Relaxed crystal structures

BaSiN2 (P41212), relaxed in r2SCAN:
{"group": "P4_12_12", "cell": {"a": 5.523, "c": 7.689}, "sites": [["Ba", "4a", 0.7141, 0.7141, 0], ["Si", "4a", 0.2793, 0.2793, 0], ["N", "8b", 0.2489, 0.0697, 0.1663]]}

BaSiN2 (C2/c), relaxed in r2SCAN:
{"group": "C2/c", "cell": {"a": 5.974, "b": 9.955, "c": 4.648, "beta": 109.67}, "sites": [["Ba", "4e", 0, 0.3476, 0.25], ["Si", "4e", 0, 0.9955, 0.25], ["N", "8f", 0.1706, 0.0892, 0.082]]}

BaSiN2 (Cccm), relaxed in r2SCAN:
{"group": "Cccm", "cell": {"a": 7.763, "b": 11.618, "c": 5.649}, "sites": [["Ba", "8l", 0.7867, 0.404, 0], ["Si", "8l", 0.3896, 0.2926, 0], ["N", "8l", 0.1796, 0.3536, 0], ["N", "8h", 0, 0.8288, 0.25]]}

BaSiN2 (Cmce), relaxed in LDA:
{"group": "Cmce", "cell": {"a": 5.553, "b": 11.197, "c": 7.484}, "sites": [["Ba", "8f", 0, 0.3342, 0.0643], ["Si", "8f", 0, 0.0504, 0.1406], ["N", "8f", 0, 0.1023, 0.9173], ["N", "8e", 0.25, 0.1006, 0.25]]}
